Relaxed crystal structures

Li5AuO4 (C2/m), relaxed in PBE:
{"group": "C2/m", "cell": {"a": 10.044, "b": 3.711, "c": 5.936, "beta": 108.16}, "sites": [["Au", "2a", 0, 0, 0], ["Li", "2c", 0, 0, 0.5], ["Li", "4i", 0.2076, 0.5, 0.8579], ["Li", "4i", 0.221, 0.5, 0.3552], ["O", "4i", 0.1431, 0, 0.8227], ["O", "4i", 0.1521, 0, 0.3196]]}

Li4BeO3 (C2221), relaxed in PBE:
{"group": "C222_1", "cell": {"a": 12.767, "b": 4.489, "c": 4.44}, "sites": [["Be", "4a", 0.0708, 0, 0], ["Li", "4a", 0.2516, 0, 0], ["Li", "4a", 0.4186, 0, 0], ["Li", "4a", 0.5855, 0, 0], ["Li", "4a", 0.7785, 0, 0], ["O", "4b", 0, 0.217, 0.25], ["O", "8c", 0.1588, 0.7642, 0.2078]]}

Li10Be2O7 (P-1), relaxed in PBE:
{"group": "P-1", "cell": {"a": 4.721, "b": 5.714, "c": 6.729, "alpha": 84.47, "beta": 90.16, "gamma": 63.78}, "sites": [["Be", "2i", 0.9693, 0.0771, 0.1512], ["O", "2i", 0.1183, 0.1584, 0.9424], ["O", "2i", 0.6488, 0.3098, 0.2234], ["O", "2i", 0.262, 0.9375, 0.3276], ["O", "1g", 0, 0.5, 0.5], ["Li", "2i", 0.4642, 0.0877, 0.1449], ["Li", "2i", 0.3004, 0.6343, 0.1728], ["Li", "2i", 0.8243, 0.5752, 0.2314], ["Li", "2i", 0.9218, 0.2174, 0.4709], ["Li", "2i", 0.4197, 0.2481, 0.4588]]}

Li10Be2O7 (P-1), relaxed in PBE:
{"group": "P-1", "cell": {"a": 4.465, "b": 5.694, "c": 7.093, "alpha": 79.4, "beta": 87.15, "gamma": 65.54}, "sites": [["Be", "2i", 0.7625, 0.4805, 0.0041], ["O", "2i", 0.135, 0.2881, 0.9378], ["O", "2i", 0.5355, 0.3916, 0.1768], ["O", "2i", 0.3062, 0.92, 0.3724], ["O", "1g", 0, 0.5, 0.5], ["Li", "2i", 0.4476, 0.0722, 0.1431], ["Li", "2i", 0.1343, 0.6976, 0.2832], ["Li", "2i", 0.6689, 0.6292, 0.2987], ["Li", "2i", 0.8841, 0.1828, 0.384], ["Li", "2i", 0.3631, 0.2241, 0.4268]]}

Li10Be2O7 (P1), relaxed in PBE:
{"group": "P1", "cell": {"a": 5.525, "b": 5.67, "c": 5.588, "alpha": 102.22, "beta": 99.84, "gamma": 101.3}, "sites": [["Be", "1a", 0.385, 0.815, 0.535], ["Be", "1a", 0.6212, 0.1739, 0.4958], ["O", "1a", 1.0098, -0.0059, 0.9941], ["O", "1a", 0.2044, 0.5694, 0.3137], ["O", "1a", 0.3288, 0.1011, 0.5863], ["O", "1a", 0.4127, 0.7191, 0.8128], ["O", "1a", 0.5906, 0.2395, 0.2191], ["O", "1a", 0.6737, 0.888, 0.4663], ["O", "1a", 0.8193, 0.3956, 0.73], ["Li", "1a", 0.9928, 0.088, 0.6787], ["Li", "1a", 0.5421, 0.5555, 0.2854], ["Li", "1a", 0.4931, 0.4121, 0.8034], ["Li", "1a", 0.3509, 0.0346, 0.9222], ["Li", "1a", 0.7136, 0.9388, 0.14], ["Li", "1a", 0.7583, 0.7457, 0.749], ["Li", "1a", 0.2346, 0.2037, 0.2834], ["Li", "1a", 0.8929, 0.3172, 0.0654], ["Li", "1a", 0.1417, 0.7089, 1.0397], ["Li", "1a", 0.0814, 0.5206, 0.589]]}
